Relaxed structures: I-42m Cu2WS4(001) on Cmcm Ta3N5(110)

2 cells of Cu2WS4(001) on 1 of Ta3N5(110), with [010] along [1-10]; the film is strained by +1.4% and −4.8% in the plane and +2.6% along its normal. The learned potential PET-MAD placed the film on the substrate, for up to three pairs of terminations. DFT then relaxed up to 6 Å on each side of the interface, with the rest of the substrate held and the rest of the film rigid, and the same atoms of each slab alone.

The interface (16 Cu, 70 N, 32 S, 42 Ta and 8 W atoms), relaxed in r2SCAN+rVV10:
168
Lattice="5.4743 0 0 0 10.272 0 0 0 57.6" pbc="T T F"
N 0.017 5.902 6.556
N 0.022 9.509 6.558
N 0.725 2.568 6.859
Ta 0.86 7.705 7.092
Ta 1.366 0.642 7.277
Ta 1.364 4.5 7.277
N 2.422 6.398 7.399
N 2.427 9.009 7.394
N 3.302 1.212 7.759
N 3.303 3.927 7.754
Ta 4.069 5.758 8.035
Ta 4.071 9.65 8.037
Ta 4.644 2.568 8.312
N 5.16 7.705 8.583
N 0.367 0.751 8.845
N 0.366 4.384 8.844
N 3.914 5.898 10.15
N 3.913 9.512 10.15
N 4.569 2.568 10.406
Ta 4.955 7.702 10.609
Ta 0.092 0.607 10.837
Ta 0.092 4.526 10.837
N 0.919 6.36 11.19
N 0.922 9.046 11.191
N 1.83 1.224 11.457
N 1.83 3.912 11.457
Ta 2.659 5.753 11.771
Ta 2.659 9.655 11.771
Ta 3.265 2.568 12
N 3.649 7.704 12.146
N 4.333 0.757 12.404
N 4.333 4.379 12.404
N 2.53 5.893 13.793
N 2.53 9.515 13.793
N 3.214 2.568 14.052
Ta 3.597 7.704 14.197
Ta 4.203 0.617 14.426
Ta 4.203 4.519 14.426
N 5.033 6.36 14.74
N 5.033 9.048 14.74
N 0.459 1.224 15.081
N 0.459 3.912 15.081
Ta 1.289 5.753 15.395
Ta 1.289 9.655 15.395
Ta 1.895 2.568 15.624
N 2.278 7.704 15.769
N 2.962 0.757 16.028
N 2.962 4.379 16.028
N 1.159 5.893 17.416
N 1.159 9.515 17.416
N 1.843 2.568 17.675
Ta 2.226 7.704 17.82
Ta 2.832 0.617 18.05
Ta 2.832 4.519 18.05
N 3.662 6.36 18.363
N 3.662 9.048 18.363
N 4.563 1.224 18.704
N 4.563 3.912 18.704
Ta 5.392 5.753 19.018
Ta 5.392 9.655 19.018
Ta 0.524 2.568 19.247
N 0.907 7.704 19.392
N 1.591 0.757 19.651
N 1.591 4.379 19.651
N 5.263 5.893 21.04
N 5.263 9.515 21.04
N 0.472 2.568 21.299
Ta 0.856 7.704 21.444
Ta 1.462 0.617 21.673
Ta 1.462 4.519 21.673
N 2.291 6.36 21.987
N 2.291 9.048 21.987
N 3.192 1.224 22.328
N 3.192 3.912 22.328
Ta 4.021 5.753 22.641
Ta 4.021 9.655 22.641
Ta 4.627 2.568 22.871
N 5.011 7.704 23.016
N 0.221 0.757 23.274
N 0.221 4.379 23.274
N 3.892 5.893 24.663
N 3.892 9.515 24.663
N 4.576 2.568 24.922
Ta 4.959 7.704 25.067
Ta 0.091 0.617 25.296
Ta 0.091 4.519 25.296
N 0.92 6.358 25.588
N 0.92 9.051 25.583
N 1.826 1.227 25.908
N 1.826 3.91 25.911
Ta 2.651 5.74 26.232
Ta 2.651 9.671 26.221
Ta 3.266 2.569 26.476
N 3.646 7.706 26.66
N 4.319 0.76 26.919
N 4.32 4.373 26.922
N 2.409 5.877 28.23
N 2.41 9.534 28.218
N 3.082 2.566 28.5
Ta 3.584 7.7 28.731
Ta 4.19 0.601 28.999
Ta 4.184 4.53 29.005
N 4.947 6.347 29.294
N 4.942 9.059 29.312
N 0.384 1.261 29.611
N 0.375 3.879 29.648
Ta 1.386 5.77 29.812
Ta 1.398 9.642 29.788
Ta 1.934 2.564 30.025
N 2.084 7.709 30.171
N 2.788 0.723 30.493
N 2.79 4.406 30.495
S 0.236 5.519 32.669
S 2.605 2.634 32.778
S 0.044 0.106 32.922
S 2.822 7.964 32.997
Cu 1.355 4.048 33.988
Cu 4.052 1.431 34.116
Cu 4.257 6.586 34.134
W 1.299 1.467 34.175
W 1.524 6.614 34.171
Cu 1.411 9.176 34.339
S 5.439 2.813 35.349
S 2.809 5.231 35.35
S 2.636 0.343 35.566
S 0.173 7.728 35.563
S 5.447 0.138 37.997
S 2.832 2.793 38.003
S 5.447 5.274 37.997
S 2.832 7.929 38.003
Cu 4.141 1.465 39.314
Cu 1.402 4.039 39.313
W 4.14 4.034 39.314
Cu 4.141 6.601 39.314
Cu 1.402 9.175 39.313
W 4.14 9.17 39.314
S 2.831 0.137 40.629
S 5.449 2.793 40.627
S 2.831 5.273 40.629
S 5.449 7.929 40.627
S 0.094 0.225 43.188
S 2.709 2.706 43.182
S 0.094 5.361 43.188
S 2.709 7.842 43.182
W 1.403 1.466 44.499
Cu 4.139 1.471 44.497
Cu 1.404 4.033 44.499
W 1.403 6.602 44.499
Cu 4.139 6.607 44.497
Cu 1.404 9.169 44.499
S 2.712 0.225 45.812
S 0.094 2.705 45.814
S 2.712 5.361 45.812
S 0.094 7.841 45.814
S 5.444 0.138 48.417
S 2.833 2.792 48.422
S 5.444 5.274 48.417
S 2.833 7.928 48.422
Cu 4.143 1.466 49.733
Cu 1.404 4.04 49.722
W 4.14 4.033 49.741
Cu 4.143 6.602 49.733
Cu 1.404 9.175 49.722
W 4.14 9.169 49.741
S 2.829 0.138 51.05
S 5.454 2.791 51.052
S 2.829 5.274 51.05
S 5.454 7.927 51.052

The strained slab of I-42m Cu2WS4(001) alone (16 Cu, 32 S and 8 W atoms), relaxed in r2SCAN+rVV10:
56
Lattice="5.4743 0 0 0 10.272 0 0 0 32" pbc="T T F"
S 2.727 2.688 6.844
S 0.127 5.384 6.843
S 0.101 0.204 6.885
S 2.754 7.868 6.888
Cu 1.423 4.035 8.148
W 1.415 1.467 8.175
Cu 4.153 1.464 8.194
W 1.442 6.604 8.176
Cu 4.178 6.599 8.195
Cu 1.424 9.171 8.214
S 2.72 0.244 9.515
S 0.106 2.727 9.476
S 2.744 5.338 9.476
S 0.132 7.822 9.517
S 5.471 0.141 12.102
S 2.856 2.795 12.107
S 5.471 5.277 12.102
S 2.856 7.931 12.107
Cu 4.165 1.467 13.419
Cu 1.426 4.042 13.417
W 4.164 4.036 13.419
Cu 4.165 6.603 13.419
Cu 1.426 9.178 13.417
W 4.164 9.172 13.419
S 2.855 0.139 14.734
S 5.473 2.795 14.732
S 2.855 5.275 14.734
S 5.473 7.931 14.732
S 0.118 0.227 17.292
S 2.733 2.709 17.286
S 0.118 5.363 17.292
S 2.733 7.845 17.286
W 1.427 1.468 18.603
Cu 4.163 1.474 18.602
Cu 1.428 4.035 18.603
W 1.427 6.604 18.603
Cu 4.163 6.61 18.602
Cu 1.428 9.171 18.603
S 2.736 0.227 19.916
S 0.118 2.707 19.918
S 2.736 5.363 19.916
S 0.118 7.843 19.918
S 5.468 0.14 22.522
S 2.857 2.794 22.526
S 5.468 5.276 22.522
S 2.857 7.93 22.526
Cu 4.167 1.468 23.837
Cu 1.428 4.042 23.826
W 4.164 4.036 23.845
Cu 4.167 6.604 23.837
Cu 1.428 9.178 23.826
W 4.164 9.172 23.845
S 2.853 0.141 25.155
S 0.003 2.793 25.157
S 2.853 5.277 25.155
S 0.003 7.929 25.157
